Relaxed point defects in Ag2Ga2SeS3 (C2)

Each is one defect in a periodic cell, named by the atoms that it adds and removes. Nearby atoms may have rearranged, and its site needn't be the most stable one. Unless it was free, the lattice is the bulk crystal's, which may come from another functional.

Ga in place of one Ag atom (Ag11Ga13S18Se6, charge +1, atomic moments summing to 0.7 μB), relaxed in r2SCAN:
48
Lattice="3.2289 -8.6473 5.1321 3.2289 8.6473 5.1321 -5.5389 0 10.3587" pbc="T T T"
S 1.038 -1.549 3.621
S 1.071 4.232 3.656
Ga -0.776 -0.02 4.528
Se 3.231 1.232 5.139
Se 3.217 -4.565 5.155
Ag 1.263 -2.881 5.793
Ag 1.241 2.87 5.812
S -0.628 1.356 6.664
Ga 3.672 5.622 7.044
Ga 3.717 -5.855 7.113
Ga 3.701 -0.096 7.093
S 1.846 -1.306 7.695
S 1.84 4.435 7.722
S 1.84 -7.088 7.783
Ga -0.003 5.663 8.278
Ga -0.049 -5.847 8.372
Ga 0.016 -0.115 8.361
S -1.715 -1.535 8.82
S 4.283 1.326 8.8
S -1.716 4.25 8.826
Ag 2.442 -2.88 9.596
Ag 2.427 2.844 9.625
Ag -3.553 -0.003 9.679
Se 0.451 -4.52 10.306
Se 0.43 1.218 10.306
Se 0.493 7.01 10.269
Ag -1.531 -2.865 10.993
Ag 4.512 0.004 10.979
Ag -1.536 2.896 10.988
S 2.631 -1.525 11.76
S -3.366 1.338 11.84
S 2.648 4.217 11.777
Ga 0.866 -5.816 12.278
Ga 0.897 -0.104 12.261
Ga 0.952 5.664 12.279
S -0.927 -7.069 12.916
S -0.938 -1.318 12.912
S -0.913 4.481 12.869
Ga -2.781 -5.875 13.546
Ga -2.745 -0.069 13.536
Ga -2.759 5.685 13.519
S 1.491 1.339 13.954
Ag -0.347 -2.887 14.832
Ag -0.336 2.924 14.796
Se -2.304 6.984 15.486
Ag 1.729 0.033 16.128
S -0.113 -1.523 16.965
S -0.126 4.212 16.981

One Ag vacancy (Ag23Ga24S36Se12, charge -1), relaxed in r2SCAN:
95
Lattice="-8.7678 8.6473 5.2265 8.7678 8.6473 -5.2265 -6.4578 5.7649 -10.2643" pbc="T T T"
Ga -0.848 17.169 -12.261
Ga -0.871 11.47 -12.207
S 3.238 12.954 -11.869
S -2.61 10.008 -11.78
S -2.614 15.759 -11.781
Ag -4.451 17.303 -10.951
Ag -4.468 11.536 -10.936
Se -6.445 9.863 -10.25
Se -0.228 12.817 -10.346
Se -6.44 15.628 -10.269
Ag 3.529 11.619 -9.748
Ag -2.433 8.646 -9.616
Ag -2.282 14.321 -9.645
S -4.273 7.114 -8.778
S 1.741 10.005 -8.816
S -4.236 12.889 -8.776
S -4.278 18.636 -8.772
Ga 0.006 11.476 -8.4
Ga -6.034 8.511 -8.284
Ga -5.971 14.313 -8.309
Ga -5.98 20.098 -8.269
S -1.823 10.247 -7.732
S -7.824 13.11 -7.677
S -1.841 15.995 -7.735
S -7.836 18.869 -7.686
S -7.781 7.293 -7.531
Ga 2.277 14.352 -7.19
Ga -3.757 5.637 -7.087
Ga 2.311 8.562 -7.137
Ga -3.685 11.418 -7.098
Ga -3.668 17.201 -7.09
Ga -9.676 14.314 -7.045
S 0.594 7.108 -6.665
S 6.604 9.98 -6.693
S 0.603 12.864 -6.657
S -5.394 9.98 -6.616
S -11.402 12.876 -6.579
S -5.393 15.755 -6.617
Ag 4.756 11.544 -5.87
Ag -1.268 8.646 -5.825
Ag -7.241 11.518 -5.766
Ag -1.242 14.42 -5.83
Ag -7.233 17.314 -5.761
Ag -13.26 14.409 -5.715
Se 2.787 9.86 -5.167
Se -3.24 6.985 -5.143
Se -9.229 9.871 -5.074
Se -3.221 12.744 -5.138
Se -9.213 15.631 -5.086
Se -3.256 18.53 -5.123
Ag 0.799 5.763 -4.49
Ag 0.803 11.526 -4.491
Ag -5.287 8.587 -4.436
Ag 6.832 8.714 -4.447
Ag -11.199 11.526 -4.399
Ag -5.197 14.411 -4.438
S -7.126 7.037 -3.686
S 4.975 7.106 -3.679
S -1.056 4.229 -3.642
S -1.049 9.986 -3.646
S -7.055 12.878 -3.59
S -1.053 15.757 -3.647
Ga -2.79 5.671 -3.188
Ga 3.266 8.552 -3.204
Ga -2.777 11.423 -3.179
Ga -2.767 17.21 -3.172
Ga -8.731 8.527 -3.133
Ga -8.788 14.311 -3.119
S 1.402 7.348 -2.588
S -4.628 10.216 -2.56
S 1.39 13.116 -2.59
S -4.625 4.471 -2.538
S -10.634 13.112 -2.489
S -4.607 15.996 -2.53
Ga -0.453 8.543 -1.961
Ga -0.456 14.324 -1.95
Ga -0.464 2.797 -1.946
Ga -6.465 11.425 -1.908
S -2.176 7.105 -1.49
S -2.175 12.865 -1.495
S -8.179 9.987 -1.43
Ag -4.025 8.653 -0.642
Ag -10.03 11.53 -0.589
Ag -4.004 14.422 -0.616
Se -5.997 6.977 0.036
Se -5.988 12.748 0.047
Se -0.014 15.63 0.008
Ag -1.971 5.757 0.685
Ag -7.96 8.648 0.747
Ag -1.961 11.528 0.685
S -3.805 4.21 1.548
S -3.817 9.993 1.535
Ga -5.524 5.66 1.994
Ga -5.522 11.455 2.021
S -7.375 10.25 2.644
